Relaxed structures: amorphous Si52La38Ca10 oxide

A learned potential made each cell by melting and quenching, and DFT then relaxed it at 0 K.

A cell of the glass, with its volume free (Ca4La14O63Si19), relaxed in r2SCAN+rVV10:
100
Lattice="11.101 0 0 0 11.101 0 0 0 11.101" pbc="T T T"
O 4.021 0.988 0.047
La 6.849 4.499 0.003
O 7.479 7.559 0.001
La 10.878 0.645 0.272
O 0.037 4.572 0.322
O 1.855 2.614 0.372
Si 7.221 0.817 0.518
O 1.793 8.431 0.496
La 3.473 6.624 0.86
Ca 5.962 9.111 1.134
O 10.493 9.351 1.111
O 8.675 0.733 1.254
O 5.012 4.922 1.372
O 8.765 4.943 1.373
O 6.066 0.458 1.664
Si 4.424 0.672 1.65
Si 10.232 4.374 1.716
Ca 9.082 7.322 1.677
O 3.896 10.29 1.93
O 10.597 2.919 2.275
O 0.555 0.284 2.479
O 3.842 1.859 2.549
O 10.886 5.633 2.566
O 4.728 7.603 2.674
O 2.003 7.053 2.811
O 7.649 9.014 2.753
La 2.013 9.388 2.824
O 2.198 4.463 2.891
Si 1.264 5.723 3.251
La 4.735 4.045 3.41
La 9.507 10.852 3.422
La 1.539 2.187 3.605
O 8.719 6.882 3.995
O 7.061 4.501 4.101
Si 4.553 7.44 4.273
Si 7.056 8.956 4.261
O 5.973 10.266 4.298
Si 8.183 5.528 4.641
O 7.969 0.995 4.786
O 0.188 9.31 4.78
O 2.277 10.999 4.842
O 9.533 4.5 4.86
O 0.834 5.853 4.852
O 6.067 7.815 4.909
O 3.412 8.422 4.908
O 4.296 5.985 4.973
O 5.538 1.698 5.092
O 3.353 3.055 5.14
Si 6.527 0.388 5.206
O 8.242 9.356 5.294
O 10.991 0.78 5.403
Si 0.853 10.597 5.531
Si 10.971 4.723 5.642
O 0.677 3.36 5.652
Si 4.438 2.472 6.148
La 7.802 2.999 6.053
O 7.812 5.797 6.229
La 9.762 7.766 6.156
La 3.966 10.157 6.478
Ca 2.336 6.689 6.556
O 6.347 10.984 6.739
O 5.509 3.548 6.794
O 10.738 5.574 6.983
O 3.837 1.397 7.184
La 5.626 5.923 7.224
O 1.395 10.404 7.162
O 10.111 9.879 7.388
La 0.833 1.953 7.535
O 9.677 2.983 7.513
O 0.732 7.915 7.648
O 3.113 4.937 7.723
O 4.006 7.858 7.812
Si 0.38 9.402 8.116
O 7.537 1.809 8.24
La 8.059 10.354 8.305
O 8.85 7.958 8.648
O 6.36 8.175 8.69
O 4.628 10.184 8.772
Si 8.954 2.354 8.858
Ca 5.45 1.22 9.069
O 7.552 5.801 9.123
Si 4.765 8.61 9.07
O 0.709 3.569 9.201
Si 3.564 4.496 9.179
La 10.045 5.482 9.199
O 9.801 1.012 9.256
O 3.6 2.853 9.476
O 4.988 5.144 9.511
Si 7.586 7.387 9.505
O 1.741 0.875 9.622
O 0.284 9.585 9.739
O 8.916 3.508 9.965
Si 2.807 1.742 10.413
O 2.476 4.979 10.387
O 7.074 10.755 10.466
O 4.568 8.153 10.59
Si 1.253 3.912 10.662
O 10.619 7.143 10.779
O 6.683 2.194 10.971
Si 0.274 8.525 11.082

A cell of the glass, with its volume free (Ca3La14O62Si19), relaxed in r2SCAN+rVV10:
98
Lattice="11.1552 0 0 0 11.1552 0 0 0 11.1552" pbc="T T T"
O 5.893 0.37 0.111
O 7.26 8.701 0.054
La 7.94 1.4 0.191
O 4.641 3.92 0.532
O 1.059 5.065 0.595
O 7.008 5.706 0.587
O 9.033 10.6 0.884
O 4.736 8.072 1.013
Si 8.167 9.303 1.248
O 2.564 0.685 1.252
O 0.318 8.992 1.321
O 7.094 3.096 1.518
La 9.053 4.921 1.461
La 2.038 7.239 1.52
O 9.043 7.93 1.643
La 2.4 3.375 1.716
Si 5.539 3.459 1.802
La 4.626 10.619 1.82
La 0.124 0.106 2.016
O 9.882 2.286 2.008
La 6.391 7.043 2.234
Si 10.44 8.358 2.445
O 7.109 9.51 2.474
O 4.686 2.3 2.6
O 5.486 4.741 2.903
O 11.062 4.424 3.049
O 0.089 7.111 3.02
O 2.933 5.354 3.134
O 3.201 8.764 3.064
Si 10.658 2.911 3.322
O 9.935 9.57 3.402
O 0.844 1.999 3.539
O 8.124 5.843 3.517
O 1.395 10.472 3.893
Si 4.309 5.21 3.961
O 5.309 10.893 4.099
Si 2.392 9.29 4.325
O 4.89 6.662 4.435
O 9.741 2.919 4.677
La 8.102 10.243 4.738
O 7.451 1.443 4.83
Ca 5.249 1.957 4.823
Ca 0.43 5.838 4.93
Si 8.066 5.532 5.104
O 4.375 4.161 5.195
O 1.679 8.13 5.236
O 7.435 4.002 5.341
Si 8.322 2.652 5.369
O 3.302 10.048 5.509
Si 4.928 10.21 5.522
O 5.728 8.781 5.601
O 9.855 0.475 5.668
La 1.384 0.82 5.712
O 9.471 5.639 5.868
O 7.052 6.569 5.873
Si 5.526 7.162 5.908
O 3.258 2.148 6.186
O 2.023 4.65 6.248
Si 3.352 3.751 6.491
O 5.414 0.049 6.676
O 8.579 9.154 6.708
Si 1.152 8.521 6.778
O 0.569 10.009 6.96
Si 9.872 1.074 7.135
O 8.668 2.357 7.07
O 4.629 6.754 7.121
O 0.26 7.191 7.074
O 0.104 1.772 7.483
O 3.995 4.099 7.942
O 2.306 8.47 7.939
La 9.308 6.508 8.122
La 2.492 6.144 8.174
Si 8.798 9.733 8.175
O 9.327 0.126 8.317
O 7.793 4.577 8.376
Si 8.077 3.029 8.597
O 7.308 9.917 8.901
La 5.155 0.423 8.982
O 0.516 4.909 9.049
O 7.049 7.18 9.045
O 6.747 2.253 9.103
O 9.701 8.76 9.084
Ca 0.289 2.746 9.439
O 2.964 0.278 9.653
O 9.212 2.7 9.698
La 5.756 5.097 9.731
Si 6.739 8.595 9.686
O 5.136 9.009 9.695
La 0.838 9.455 9.651
O 3.939 6.65 10.128
O 0.998 7.159 10.266
Si 0.303 5.709 10.451
O 9.85 5.789 10.637
O 0.57 0.492 10.737
O 2.108 2.597 10.72
Si 4.109 8.166 10.667
Si 2.148 0.982 10.845
O 2.774 8.997 10.992

A cell of the glass, with its volume free (Ca4La14O63Si19), relaxed in r2SCAN+rVV10:
100
Lattice="11.2686 0 0 0 11.2686 0 0 0 11.2686" pbc="T T T"
O 1.655 8.151 0.018
La 10.831 4.257 0.075
O 0.711 0.626 0.438
Si 10.368 0.673 0.355
O 4.51 2.284 0.354
O 1.754 4.332 0.485
O 6.069 4.373 0.533
Si 8.103 9.895 0.643
Ca 5.485 0.111 0.704
O 4.495 9.316 1.178
Si 4.871 7.728 1.327
O 8.744 8.528 1.298
Si 5.276 3.269 1.41
O 8.899 3.655 1.407
La 7.767 5.783 1.579
O 9.686 1.034 1.784
La 2.213 2.291 1.802
O 10.428 6.269 1.845
O 7.371 10.711 1.848
O 3.14 0.142 1.854
O 6.284 7.487 2.087
O 0.53 9.43 2.117
O 3.616 7.145 2.219
O 6.316 2.292 2.268
Si 9.65 2.558 2.316
O 11.196 3.014 2.384
O 4.155 3.859 2.39
La 3.222 9.574 3.279
Si 10.817 6.499 3.387
La 7.665 9.162 3.531
Si 11.03 9.553 3.496
Si 7.076 2.891 3.592
O 7.141 4.508 3.564
O 8.669 2.356 3.664
La 3.194 5.448 3.737
O 9.791 10.506 3.836
O 1.049 6.366 3.931
O 10.389 8.045 3.939
O 2.455 2.935 4.212
O 5.336 8.9 4.336
O 9.886 5.575 4.423
O 0.918 9.917 4.676
O 5.083 6.177 4.784
O 6.343 2.51 4.969
O 11.238 3.4 5.203
O 3.179 11.209 5.192
Si 5.653 7.617 5.251
Si 1.42 2.728 5.404
O 7.272 7.36 5.383
La 9.519 0.864 5.473
O 0.906 1.16 5.551
O 7.643 10.386 5.577
Si 10.267 4.596 5.678
Si 1.702 10.974 5.727
O 2.74 8.254 5.802
La 6.774 4.799 5.937
Ca 0.641 7.688 5.936
Ca 4.459 1.734 5.993
O 8.98 3.886 6.308
O 2.921 5.893 6.624
O 2.167 3.32 6.735
O 11.174 5.512 6.766
O 5.082 7.731 6.809
O 4.743 3.992 6.865
O 7.784 1.107 7.047
Si 3.449 7.464 7.002
Si 7.082 10.905 7.015
Ca 8.473 8.153 7.163
O 10.554 8.96 7.235
O 1.414 10.489 7.232
Si 3.24 4.432 7.32
O 5.472 11.224 7.3
O 10.313 0.327 7.707
Si 11.206 10.253 8.01
O 7.397 9.778 8.105
O 9.259 6.19 8.164
O 4.062 1.81 8.352
Si 10.726 5.455 8.378
O 3.243 7.732 8.572
O 6.959 6.861 8.74
Si 5.064 0.643 8.792
La 8.821 2.197 8.775
O 7.439 4.283 8.848
O 10.494 3.956 8.889
O 3.215 4.597 8.914
Si 8.027 5.768 9.214
La 5.565 8.614 9.322
O 6.364 1.374 9.494
O 0.303 6.248 9.505
La 5.241 3.524 9.621
O 0.287 9.909 9.55
O 4.423 10.805 9.798
La 2.637 6.232 10.607
O 10.007 1.915 10.655
O 8.736 5.89 10.666
O 6.974 9.681 10.814
La 2.29 10.306 11.03
O 4.856 7.076 11.091
La 10.714 8.197 11.168
O 9.5 10.57 11.247

A cell of the glass, with its volume free (Ca4La14O63Si19), relaxed in r2SCAN+rVV10:
100
Lattice="11.3705 0 0 0 11.3705 0 0 0 11.3705" pbc="T T T"
O 1.682 4.999 0.06
La 6.279 3.758 0.243
O 8.242 8.305 0.314
La 9.288 10.208 0.399
O 8.574 3.107 0.544
Si 3.146 4.437 0.472
La 4.188 7.991 0.641
La 4.019 0.386 0.768
O 2.572 9.789 0.796
Si 1.051 10.194 0.946
O 11.273 9.109 1.238
O 6.26 7.112 1.299
O 10.586 1.708 1.525
O 6.042 1.564 1.608
La 0.32 6.663 1.629
O 10.57 4.405 1.705
Si 9.639 3.054 1.751
O 3.369 4.23 2.122
O 7.337 10.624 2.083
O 1.081 11.329 2.145
O 2.495 7.121 2.272
O 6.085 4.562 2.537
Si 6.441 0.461 2.743
Si 11.298 0.921 2.774
O 9.411 7.396 2.876
La 7.24 8.396 3.021
O 4.56 8.468 3.129
Si 4.581 4.548 3.178
O 9.076 2.984 3.271
O 4.996 0.044 3.442
O 10.05 0.057 3.378
Si 3.447 7.335 3.573
O 0.703 1.871 3.801
O 4.214 5.935 3.922
O 7.473 0.986 3.973
O 0.044 6.126 3.971
Si 9.878 6.698 4.236
O 4.772 3.377 4.292
Si 8.77 0.014 4.406
La 7.211 3.696 4.543
La 11.013 3.837 4.53
La 3.16 1.731 4.687
O 8.952 5.419 4.696
O 8.383 9.88 4.7
O 2.766 7.914 4.912
O 6.376 7.911 5.097
La 4.458 9.543 5.37
O 2.056 3.603 5.473
O 9.993 7.509 5.618
O 9.33 0.635 5.849
O 2.427 11.235 5.866
Ca 0.918 7.338 6.081
O 9.141 3.302 6.18
O 0.389 9.547 6.495
Si 6.564 7.392 6.607
O 4.586 1.673 6.657
O 0.355 5.147 6.695
Ca 9.502 9.383 6.724
Si 8.82 1.851 6.811
O 6.667 5.754 6.79
O 5.998 10.716 6.776
O 7.2 1.786 6.882
Si 1.463 3.975 6.91
Si 1.551 10.495 7.009
La 9.155 5.808 7.223
Si 5.869 0.881 7.259
O 0.511 2.665 7.32
O 5.189 7.942 7.334
O 7.859 7.96 7.415
O 2.766 9.567 7.715
O 2.337 6.924 8.004
O 2.51 4.227 8.124
O 9.566 1.696 8.249
O 10.704 7.256 8.207
O 0.965 0.013 8.264
Si 10.87 2.63 8.614
La 4.728 5.966 8.744
Si 2.438 8.338 8.761
O 5.667 0.781 8.883
La 3.846 2.403 8.942
O 10.429 4.138 9.005
La 5.674 9.633 9.081
O 5.484 3.899 9.335
Ca 0.952 5.621 9.278
Si 10.847 8.094 9.59
O 1.079 8.588 9.628
O 3.717 8.246 9.714
O 9.863 9.36 9.676
Si 1.124 0.503 9.804
O 0.322 1.939 9.834
O 2.686 0.64 10.14
O 6.169 7.544 10.087
O 10.817 6.883 10.719
O 7.7 5.66 10.946
Ca 9.692 4.869 10.98
O 0.42 11.003 10.999
O 3.679 2.956 11.328
O 4.245 5.526 11.275
Si 7.164 7.142 11.314
O 5.202 10.16 11.271

A cell of the glass, with its volume free (Ca3La14O62Si19), relaxed in r2SCAN+rVV10:
98
Lattice="11.1915 0 0 0 11.1915 0 0 0 11.1915" pbc="T T T"
O 5.415 2.746 0.116
O 2.896 7.487 0.079
O 2.91 3.808 0.247
O 10.253 10.266 0.152
O 9.561 2.163 0.342
La 10.752 7.011 0.321
La 0.721 2.602 0.434
Si 4.198 11.166 0.527
O 7.935 4.83 0.669
O 3.259 1.311 0.842
Si 4.028 2.814 0.855
O 5.189 8.408 1.012
Si 6.608 5.671 1.128
O 3.223 9.982 1.053
O 7.5 9.512 1.218
Si 7.096 11.062 1.152
Si 3.569 8.331 1.278
O 11.082 4.631 1.373
O 5.511 0.08 1.499
O 0.641 8.793 1.562
Si 11.126 10.233 1.552
O 0.813 0.381 1.695
O 7.247 6.989 1.821
Si 6.51 8.419 1.924
La 8.2 3.155 2.24
O 5.912 4.789 2.31
O 7.891 0.641 2.355
O 4.096 2.885 2.508
O 10.27 6.777 2.597
O 3.359 7.95 2.819
O 9.993 10.241 2.761
Si 10.736 5.239 2.869
La 2.627 0.713 3.369
Si 5.178 3.778 3.37
Si 9.009 0.109 3.469
O 1.01 2.423 3.48
O 6.346 8.745 3.485
O 9.591 4.344 3.6
Ca 1.239 7.7 3.584
O 9.689 1.603 3.733
O 6.407 2.879 3.909
O 0.82 5.409 3.854
O 2.104 9.828 4.414
Si 11.118 1.842 4.532
O 4.302 4.521 4.479
O 8.349 10.782 4.79
La 8.373 8.166 4.965
La 4.553 8.909 4.982
O 0.292 0.312 5.053
O 4.434 0.164 5.227
O 11.015 8.76 5.266
La 2.037 4.254 5.38
O 7.712 6.05 5.5
Si 0.862 10.009 5.452
O 2.566 1.905 5.596
Ca 6.961 1.326 5.708
O 2.249 7.083 5.757
O 11.052 2.722 5.871
La 9.369 4.563 6.116
O 6.743 9.17 6.158
Si 3.876 1.254 6.324
La 5.819 4.744 6.34
O 4.815 7.049 6.368
O 5.034 2.347 6.608
O 7.679 3.325 6.642
Si 3.346 6.697 6.909
O 1.322 9.992 7.009
O 0.512 5.163 7.157
O 3.334 5.111 7.269
O 9.255 7.544 7.359
La 0.46 7.593 7.377
Ca 1.02 1.375 7.646
Si 6.454 9.811 7.619
O 6.703 0.216 7.689
O 3.323 0.798 7.796
O 4.887 9.463 7.831
O 2.831 7.466 8.271
O 5.564 4.414 8.715
O 9.754 4.563 8.651
Si 0.175 4.652 8.712
O 7.478 9.083 8.708
Si 8.856 8.255 8.77
La 3.028 9.85 8.932
La 5.612 1.907 8.975
O 10.235 9.239 8.986
O 0.836 3.22 9.162
O 9.613 0.65 9.318
O 7.809 2.628 9.543
La 7.64 4.969 9.515
O 0.911 11.135 9.564
O 0.693 5.892 9.666
Si 10.601 10.632 9.801
La 3.633 5.6 9.914
O 8.901 7.216 10.005
O 4.579 11.132 10.189
Si 8.67 1.546 10.323
O 7.512 0.542 10.95
O 5.689 5.907 11.043

A cell of the glass, with its volume free (Ca4La14O63Si19), relaxed in r2SCAN+rVV10:
100
Lattice="11.2151 0 0 0 11.2151 0 0 0 11.2151" pbc="T T T"
Si 4.172 4.949 0.093
O 3.91 8.676 0.135
La 7.939 9.586 0.255
O 3.7 3.423 0.444
O 6.644 1.779 0.901
O 4.276 11.115 0.891
O 10.533 9.699 1.041
O 10.482 3.226 1.205
O 4.636 5.874 1.34
La 2.292 7.206 1.386
Si 4.465 9.586 1.355
La 10.959 1.043 1.635
O 8.327 5.158 1.637
O 8.596 0.185 1.824
O 5.977 9.225 1.854
La 4.218 1.77 2.123
O 1.816 2.428 2.106
O 1.39 4.993 2.105
Si 7.499 1.3 2.249
La 6.705 6.575 2.224
O 8.668 8.319 2.2
Si 10.224 8.677 2.33
O 0.158 7.581 2.453
O 3.421 9.318 2.65
O 8.215 2.476 3.06
Si 1.873 3.779 3.077
O 6.346 0.704 3.237
La 9.755 4.237 3.291
O 3.47 3.989 3.475
O 10.42 9.53 3.733
O 5.935 5.11 3.946
O 2.705 7.231 3.937
O 10.964 0.909 3.988
Si 3.46 8.654 4.18
La 6.954 9.762 4.156
O 3.097 1.197 4.365
O 0.925 3.621 4.361
Si 4.736 4.256 4.492
O 9.921 6.259 4.568
O 4.971 8.527 4.648
Si 10.322 10.833 4.715
O 5.209 2.677 4.799
O 7.618 7.543 4.755
La 0.623 7.449 4.97
O 2.434 9.462 5.207
Ca 7.462 1.938 5.279
O 8.824 11.062 5.255
Si 4.225 1.476 5.48
O 9.085 3.546 5.498
Si 8.879 6.981 5.589
O 5.114 0.125 5.736
La 1.215 1.698 5.872
O 4.149 4.921 5.872
O 0.165 10.493 5.93
Ca 5.945 7.303 6.373
O 9.765 8.031 6.458
O 1.563 5.723 6.606
O 8.316 5.869 6.645
O 6.809 9.55 6.595
Si 1.599 9.864 6.619
O 3.599 2.138 6.801
Si 8.387 4.249 6.766
O 6.895 3.673 6.884
Si 3.231 5.701 6.935
O 1.156 8.461 7.246
Si 5.794 10.714 7.16
O 3.881 7.038 7.407
O 6.807 0.761 7.481
O 10.217 1.378 7.483
O 2.132 11.079 7.473
O 0.617 3.355 7.583
La 8.768 10.683 7.879
Si 1.273 4.785 7.969
O 9.287 3.873 8.103
O 2.909 4.596 8.176
Si 10.43 2.718 8.314
O 4.843 10.105 8.283
La 5.242 3.25 8.407
O 6.498 6.887 8.447
La 10.703 7.653 8.799
O 0.488 5.435 9.173
O 8.389 8.638 9.206
Si 7.607 7.217 9.533
Ca 4.641 7.339 9.601
O 10.528 10.002 9.628
O 8.883 6.214 9.729
O 7.224 2.819 9.808
Ca 3.454 10.964 9.757
O 5.078 1.408 9.917
O 10.726 2.675 9.887
O 5.164 4.997 10.044
O 7.549 0.186 10.14
Si 6.608 1.465 10.448
O 0.982 8.334 10.723
La 8.789 4.159 10.83
O 2.75 5.695 10.847
Si 0.334 9.81 10.869
O 6.851 7.487 10.967
La 1.295 3.81 11.213
O 1.243 11.1 11.211
